Relaxed structures from a DFT study of CH3F adsorbed on bare anatase TiO2(101)

They can include metastable forms and reference structures, such as a clean host or a free molecule. Learned potentials proposed many of the starting structures, and made any amorphous part.

A slab (CFH3O96Ti48), relaxed in r2SCAN+rVV10 with the first 36 atoms held:
149
Lattice="11.3252 0 0 0 10.2475 0 0 0 30" pbc="T T F"
O 3.773 1.525 5
O 7.548 1.525 5
O 11.323 1.525 5
O 1.885 6.649 5
O 5.661 6.649 5
O 9.436 6.649 5
O 1.886 3.627 5.66
O 5.661 3.627 5.66
O 9.436 3.627 5.66
O 3.773 8.751 5.66
O 7.548 8.751 5.66
O 11.323 8.751 5.66
Ti 3.774 3.12 5.878
Ti 7.549 3.12 5.878
Ti 11.324 3.12 5.878
Ti 1.886 8.243 5.878
Ti 5.661 8.243 5.878
Ti 9.436 8.243 5.878
Ti 3.773 0.345 6.408
Ti 7.548 0.345 6.408
Ti 11.323 0.345 6.408
O 3.773 5.083 6.402
O 7.548 5.083 6.402
O 11.323 5.083 6.402
Ti 1.885 5.469 6.408
Ti 5.66 5.469 6.408
Ti 9.435 5.469 6.408
O 1.886 10.207 6.402
O 5.661 10.207 6.402
O 9.436 10.207 6.402
O 3.773 2.171 7.378
O 7.549 2.171 7.378
O 11.324 2.171 7.378
O 1.886 7.295 7.378
O 5.661 7.295 7.378
O 9.436 7.295 7.378
O 7.548 10.165 8.45
O 1.886 5.037 8.456
O 5.66 5.039 8.451
O 9.437 5.039 8.451
O 3.773 10.165 8.451
O 11.324 10.165 8.452
Ti -0.001 1.67 9.321
Ti 3.773 1.67 9.321
Ti 7.549 1.67 9.32
Ti 1.886 6.785 9.321
Ti 5.661 6.793 9.321
Ti 9.436 6.793 9.321
O 1.886 2.069 9.372
O 5.661 2.07 9.37
O 9.436 2.07 9.37
O -0.001 7.191 9.372
O 3.772 7.191 9.372
O 7.548 7.192 9.37
O -0.001 3.564 9.947
O 3.773 3.564 9.947
O 7.548 3.565 9.946
O 1.886 8.688 9.941
O 5.66 8.688 9.94
O 9.436 8.688 9.94
Ti 1.886 3.946 10.005
Ti 5.661 3.951 9.991
Ti 9.436 3.951 9.991
Ti 0 9.073 9.99
Ti 3.771 9.073 9.989
Ti 7.548 9.074 9.987
O 0.001 0.611 10.846
O 3.771 0.61 10.845
O 7.549 0.608 10.842
O 1.886 5.727 10.848
O 5.661 5.732 10.844
O 9.435 5.732 10.844
O 1.885 3.516 11.979
O 5.656 3.527 11.961
O 9.442 3.527 11.961
O 3.773 8.654 11.955
O 7.548 8.652 11.955
O 11.323 8.654 11.957
Ti 0.001 0.192 12.81
Ti 3.771 0.191 12.809
Ti 7.549 0.189 12.808
Ti 1.886 5.295 12.813
Ti 5.661 5.31 12.813
Ti 9.436 5.31 12.813
O 1.886 0.576 12.868
O 5.66 0.575 12.86
O 9.438 0.576 12.859
O 0 5.693 12.86
O 3.772 5.693 12.86
O 7.548 5.695 12.859
O 7.548 2.07 13.427
O 1.885 7.189 13.426
O 5.66 7.191 13.43
O 9.436 7.191 13.429
O -0.001 2.063 13.461
O 3.773 2.064 13.454
Ti 1.887 2.461 13.533
Ti 5.662 2.468 13.485
Ti 9.436 2.469 13.485
Ti 0.002 7.587 13.474
Ti 3.769 7.587 13.473
Ti 7.549 7.593 13.478
O 0.004 9.344 14.347
O 3.768 9.344 14.346
O 7.55 9.346 14.345
O 1.885 4.223 14.363
O 5.662 4.225 14.352
O 9.436 4.226 14.352
O 5.676 1.977 15.429
O 9.41 1.981 15.428
O -0.001 7.098 15.42
O 3.769 7.097 15.417
O 7.55 7.096 15.426
O 1.896 1.966 15.485
Ti 1.886 3.799 16.401
Ti 5.661 3.804 16.395
Ti 9.438 3.806 16.395
O 3.775 4.197 16.393
O 7.549 4.196 16.393
O 11.322 4.2 16.391
Ti 0.001 8.945 16.368
Ti 3.774 8.939 16.368
Ti 7.549 8.923 16.389
O 1.888 9.328 16.41
O 5.664 9.318 16.369
O 9.431 9.315 16.377
Ti 5.668 1.026 16.927
Ti 9.427 1.028 16.924
Ti 7.549 6.149 16.926
Ti 0 6.158 16.921
Ti 3.773 6.154 16.916
Ti 1.888 1.031 17.039
O 11.303 0.534 17.114
O 3.794 0.521 17.151
O 7.546 0.512 17.17
O 5.661 5.647 17.152
O 1.887 5.66 17.154
O 9.437 5.65 17.154
O 5.662 2.627 17.804
O 9.438 2.628 17.802
O 1.882 2.674 17.836
O 0 7.763 17.793
O 3.788 7.757 17.789
O 7.544 7.75 17.802
F 1.823 0.344 19.18
H 1.603 8.573 19.312
H 3.199 9.23 19.798
C 2.123 9.365 19.843
H 1.765 9.483 20.862

A slab (CFH3O96Ti48), relaxed in r2SCAN+rVV10 with the first 36 atoms held:
149
Lattice="11.3252 0 0 0 10.2475 0 0 0 30" pbc="T T F"
O 3.773 1.525 5
O 7.548 1.525 5
O 11.323 1.525 5
O 1.885 6.649 5
O 5.661 6.649 5
O 9.436 6.649 5
O 1.886 3.627 5.66
O 5.661 3.627 5.66
O 9.436 3.627 5.66
O 3.773 8.751 5.66
O 7.548 8.751 5.66
O 11.323 8.751 5.66
Ti 3.774 3.12 5.878
Ti 7.549 3.12 5.878
Ti 11.324 3.12 5.878
Ti 1.886 8.243 5.878
Ti 5.661 8.243 5.878
Ti 9.436 8.243 5.878
Ti 3.773 0.345 6.408
Ti 7.548 0.345 6.408
Ti 11.323 0.345 6.408
O 3.773 5.083 6.402
O 7.548 5.083 6.402
O 11.323 5.083 6.402
Ti 1.885 5.469 6.408
Ti 5.66 5.469 6.408
Ti 9.435 5.469 6.408
O 1.886 10.207 6.402
O 5.661 10.207 6.402
O 9.436 10.207 6.402
O 3.773 2.171 7.378
O 7.549 2.171 7.378
O 11.324 2.171 7.378
O 1.886 7.295 7.378
O 5.661 7.295 7.378
O 9.436 7.295 7.378
O 7.548 10.165 8.45
O 1.886 5.037 8.456
O 5.66 5.039 8.451
O 9.436 5.039 8.451
O 3.773 10.165 8.452
O 11.324 10.165 8.451
Ti 3.773 1.67 9.321
Ti 7.548 1.67 9.32
Ti 11.324 1.67 9.321
Ti 1.886 6.785 9.321
Ti 5.661 6.793 9.321
Ti 9.436 6.793 9.321
O 1.886 2.069 9.371
O 5.661 2.07 9.37
O 9.436 2.07 9.37
O 0 7.191 9.372
O 3.772 7.191 9.372
O 7.548 7.192 9.37
O 3.773 3.564 9.947
O 7.548 3.565 9.946
O 11.324 3.564 9.947
O 1.886 8.688 9.941
O 5.66 8.688 9.94
O 9.436 8.688 9.94
Ti 1.886 3.946 10.005
Ti 5.66 3.951 9.991
Ti 9.436 3.951 9.991
Ti 0 9.073 9.989
Ti 3.771 9.073 9.99
Ti 7.548 9.074 9.987
O 0 0.61 10.845
O 3.771 0.611 10.845
O 7.548 0.609 10.842
O 1.886 5.727 10.848
O 5.661 5.732 10.843
O 9.435 5.732 10.844
O 1.886 3.517 11.979
O 5.655 3.527 11.96
O 9.441 3.527 11.96
O 3.774 8.654 11.957
O 7.549 8.652 11.955
O 11.323 8.654 11.955
Ti 0 0.191 12.809
Ti 3.771 0.192 12.81
Ti 7.548 0.189 12.808
Ti 1.886 5.295 12.813
Ti 5.661 5.31 12.813
Ti 9.435 5.31 12.813
O 1.886 0.576 12.868
O 5.659 0.576 12.859
O 9.437 0.575 12.86
O 0 5.693 12.86
O 3.772 5.693 12.861
O 7.548 5.696 12.859
O 7.549 2.07 13.426
O 1.886 7.19 13.426
O 5.661 7.191 13.429
O 9.436 7.191 13.43
O 3.772 2.063 13.46
O 11.324 2.064 13.454
Ti 1.885 2.461 13.533
Ti 5.661 2.469 13.485
Ti 9.435 2.469 13.485
Ti 0.003 7.587 13.473
Ti 3.77 7.587 13.474
Ti 7.548 7.593 13.478
O 0.004 9.344 14.346
O 3.767 9.344 14.347
O 7.547 9.346 14.345
O 1.886 4.223 14.363
O 5.661 4.226 14.352
O 9.435 4.225 14.352
O 5.686 1.98 15.428
O 9.42 1.978 15.429
O 0.003 7.097 15.417
O 3.773 7.099 15.42
O 7.547 7.096 15.426
O 1.876 1.966 15.485
Ti 1.886 3.8 16.4
Ti 5.66 3.806 16.395
Ti 9.436 3.805 16.395
O 3.775 4.2 16.39
O 7.548 4.196 16.393
O 11.322 4.197 16.392
Ti 3.771 8.945 16.369
Ti 7.548 8.923 16.389
Ti 11.322 8.94 16.368
O 1.884 9.328 16.411
O 5.665 9.315 16.377
O 9.432 9.318 16.369
Ti 5.669 1.028 16.924
Ti 9.428 1.026 16.926
Ti 7.548 6.149 16.926
Ti -0.001 6.154 16.917
Ti 3.772 6.157 16.92
Ti 1.884 1.032 17.04
O 3.794 0.534 17.117
O 11.303 0.522 17.149
O 7.55 0.512 17.17
O 9.435 5.648 17.152
O 1.885 5.66 17.154
O 5.66 5.651 17.154
O 5.659 2.628 17.803
O 9.435 2.628 17.804
O 1.89 2.676 17.835
O 3.772 7.763 17.794
O 7.553 7.751 17.802
O 11.308 7.757 17.789
F 1.942 0.354 19.181
H 2.195 8.588 19.323
H 0.582 9.221 19.793
C 1.656 9.372 19.847
H 2.004 9.5 20.868

A slab (CFH3O96Ti48), relaxed in r2SCAN+rVV10 with the first 36 atoms held:
149
Lattice="11.3252 0 0 0 10.2475 0 0 0 30" pbc="T T F"
O 3.773 1.525 5
O 7.548 1.525 5
O 11.323 1.525 5
O 1.885 6.649 5
O 5.661 6.649 5
O 9.436 6.649 5
O 1.886 3.627 5.66
O 5.661 3.627 5.66
O 9.436 3.627 5.66
O 3.773 8.751 5.66
O 7.548 8.751 5.66
O 11.323 8.751 5.66
Ti 3.774 3.12 5.878
Ti 7.549 3.12 5.878
Ti 11.324 3.12 5.878
Ti 1.886 8.243 5.878
Ti 5.661 8.243 5.878
Ti 9.436 8.243 5.878
Ti 3.773 0.345 6.408
Ti 7.548 0.345 6.408
Ti 11.323 0.345 6.408
O 3.773 5.083 6.402
O 7.548 5.083 6.402
O 11.323 5.083 6.402
Ti 1.885 5.469 6.408
Ti 5.66 5.469 6.408
Ti 9.435 5.469 6.408
O 1.886 10.207 6.402
O 5.661 10.207 6.402
O 9.436 10.207 6.402
O 3.773 2.171 7.378
O 7.549 2.171 7.378
O 11.324 2.171 7.378
O 1.886 7.295 7.378
O 5.661 7.295 7.378
O 9.436 7.295 7.378
O 3.773 10.164 8.449
O 1.885 5.039 8.451
O 5.661 5.039 8.451
O 9.435 5.037 8.456
O 7.548 10.165 8.451
O 11.323 10.165 8.451
Ti 3.773 1.671 9.321
Ti 7.549 1.67 9.321
Ti 11.323 1.67 9.32
Ti 1.886 6.793 9.322
Ti 5.661 6.792 9.322
Ti 9.436 6.785 9.321
O 1.885 2.07 9.371
O 5.661 2.07 9.37
O 9.436 2.07 9.372
O 3.773 7.192 9.37
O 7.549 7.191 9.371
O 11.323 7.191 9.371
O 3.773 3.565 9.946
O 7.549 3.564 9.948
O 11.323 3.564 9.947
O 1.885 8.688 9.94
O 5.661 8.688 9.94
O 9.436 8.688 9.939
Ti 9.436 3.948 10.004
Ti 1.885 3.952 9.99
Ti 5.661 3.951 9.992
Ti 3.774 9.074 9.986
Ti 7.55 9.073 9.989
Ti 11.321 9.072 9.987
O 3.773 0.608 10.842
O 7.551 0.609 10.845
O 11.32 0.609 10.845
O 1.886 5.732 10.844
O 5.66 5.732 10.845
O 9.436 5.728 10.848
O 1.881 3.528 11.961
O 5.665 3.527 11.962
O 9.435 3.518 11.978
O 3.773 8.651 11.956
O 7.55 8.651 11.955
O 11.322 8.651 11.954
Ti 3.773 0.188 12.808
Ti 7.549 0.188 12.81
Ti 11.321 0.19 12.807
Ti 1.886 5.31 12.815
Ti 5.661 5.309 12.815
Ti 9.435 5.296 12.817
O 1.885 0.576 12.857
O 5.661 0.576 12.857
O 9.436 0.572 12.871
O 3.773 5.694 12.86
O 7.549 5.692 12.862
O 11.322 5.692 12.861
O 3.773 2.069 13.427
O 1.886 7.19 13.431
O 5.661 7.19 13.431
O 9.436 7.189 13.431
O 7.548 2.063 13.453
O 11.322 2.062 13.454
Ti 1.886 2.468 13.481
Ti 5.66 2.467 13.485
Ti 9.435 2.461 13.527
Ti 3.774 7.592 13.478
Ti 7.551 7.588 13.476
Ti 11.32 7.587 13.473
O 0.004 9.341 14.343
O 3.773 9.345 14.346
O 7.54 9.341 14.344
O 1.886 4.224 14.354
O 5.662 4.224 14.355
O 9.436 4.223 14.364
O 1.906 1.978 15.425
O 5.641 1.975 15.429
O 3.773 7.092 15.428
O 7.551 7.093 15.423
O 11.322 7.094 15.423
O 9.431 1.969 15.476
Ti 1.882 3.803 16.398
Ti 5.664 3.802 16.398
Ti 9.44 3.792 16.405
O 0.001 4.198 16.394
O 3.771 4.19 16.4
O 7.55 4.189 16.403
Ti 3.774 8.918 16.389
Ti 7.551 8.932 16.378
Ti 11.316 8.937 16.366
O 1.888 9.312 16.375
O 5.656 9.311 16.38
O 9.435 9.327 16.362
Ti 1.894 1.019 16.913
Ti 5.653 1.022 16.924
Ti 3.773 6.145 16.928
Ti 7.553 6.153 16.926
Ti 11.32 6.159 16.927
Ti 9.426 1.017 17.014
O 0.014 0.521 17.134
O 7.531 0.526 17.126
O 3.771 0.51 17.165
O 1.884 5.645 17.161
O 5.662 5.645 17.154
O 9.438 5.652 17.157
O 1.872 2.615 17.805
O 5.66 2.621 17.805
O 9.458 2.653 17.836
O 3.769 7.746 17.804
O 7.554 7.757 17.794
O 11.317 7.768 17.796
F 9.397 0.151 19.088
H 11.158 9.639 19.742
H 10.97 1.184 19.857
C 10.494 0.215 19.992
H 10.071 0.108 20.987
